Relaxed structures from a DFT study of the CsCl-type IrAl(110) / 3.2 O atoms per nm² / CsCl-type IrAl(110) junction

They can include metastable forms and reference structures, such as a clean host or a free molecule. Learned potentials proposed many of the starting structures, and made any amorphous part.

One of the parted halves (Al30Ir29O2), relaxed in r2SCAN with the first 20 atoms held:
61
Lattice="7.3328 0 0 2.4443 8.6418 0 0 0 33" pbc="T T F"
Ir 3.666 0 6.5
Al 6.111 0.864 6.5
Ir 1.222 1.728 6.5
Al 3.666 2.593 6.5
Ir 6.111 3.457 6.5
Al 1.222 4.321 6.5
Ir 3.666 5.185 6.5
Al 6.111 6.049 6.5
Ir 8.555 6.913 6.5
Al 3.666 7.778 6.5
Ir 0 0 8.617
Al 2.444 0.864 8.617
Ir 4.889 1.728 8.617
Al 7.333 2.593 8.617
Ir 2.444 3.457 8.617
Al 4.889 4.321 8.617
Ir 7.333 5.185 8.617
Al 2.444 6.049 8.617
Ir 4.889 6.913 8.617
Al 7.333 7.778 8.617
Ir 3.673 0.01 10.721
Al 6.104 0.872 10.722
Ir 1.222 1.732 10.729
Al 3.665 2.599 10.726
Ir 6.113 3.46 10.734
Al 1.228 4.322 10.726
Ir 3.672 5.189 10.73
Al 6.124 6.048 10.723
Ir 8.555 6.91 10.72
Al 3.67 7.781 10.707
Ir 4.883 1.739 12.845
Ir 2.45 3.464 12.831
Ir 7.35 5.188 12.844
Ir 4.904 6.939 12.801
Ir 2.441 8.63 12.802
Al 2.452 0.878 12.851
Al 7.334 2.602 12.859
Al 4.9 4.326 12.859
Al 2.447 6.049 12.852
Al 7.339 7.784 12.859
Ir 3.672 0.026 14.925
Al 6.127 0.86 14.94
Ir 1.234 1.747 14.893
Ir 6.119 3.465 14.921
Ir 3.673 5.183 14.892
Al 6.112 6.071 14.938
Ir 8.566 6.905 14.925
Al 3.674 7.787 14.94
Al 3.613 2.653 15.123
Al 1.294 4.278 15.126
Ir 4.915 6.982 16.918
Ir 2.435 8.593 16.919
Ir 4.981 1.718 16.953
Ir 7.258 5.216 16.953
Al 2.551 0.924 17.197
Al 7.432 2.695 17.203
Al 4.809 4.24 17.205
Al 2.355 6.01 17.199
Al 7.343 7.787 17.164
O 1.096 1.488 18.082
O 3.81 5.445 18.081

One of the parted halves (Al19Ir20), relaxed in r2SCAN with the first 20 atoms held:
39
Lattice="7.3328 0 0 2.4443 8.6418 0 0 0 33" pbc="T T F"
Al 6.152 0.792 23.427
Ir 1.263 1.656 23.427
Al 3.708 2.521 23.427
Ir 6.152 3.385 23.427
Al 1.263 4.249 23.427
Ir 3.708 5.113 23.427
Al 6.152 5.977 23.427
Ir 8.596 6.841 23.427
Al 3.708 7.706 23.427
Ir 6.152 8.57 23.427
Al 2.486 0.792 25.544
Ir 4.93 1.656 25.544
Al 7.374 2.521 25.544
Ir 2.486 3.385 25.544
Al 4.93 4.249 25.544
Ir 7.374 5.113 25.544
Al 2.486 5.977 25.544
Ir 4.93 6.841 25.544
Al 7.374 7.706 25.544
Ir 2.486 8.57 25.544
Al 6.159 6.039 19.104
Al 3.7 7.642 19.104
Al 6.164 0.807 19.172
Al 1.251 4.232 19.172
Ir 1.26 1.584 19.331
Ir 6.154 3.456 19.332
Ir 3.75 5.137 19.338
Ir 8.596 6.84 19.294
Ir 6.109 8.544 19.337
Al 2.509 0.819 21.312
Ir 4.939 1.657 21.347
Al 7.374 2.52 21.293
Ir 2.476 3.383 21.347
Al 4.906 4.221 21.312
Al 2.478 5.97 21.297
Al 7.38 7.711 21.297
Ir 7.361 5.125 21.37
Ir 4.929 6.841 21.382
Ir 2.498 8.557 21.37
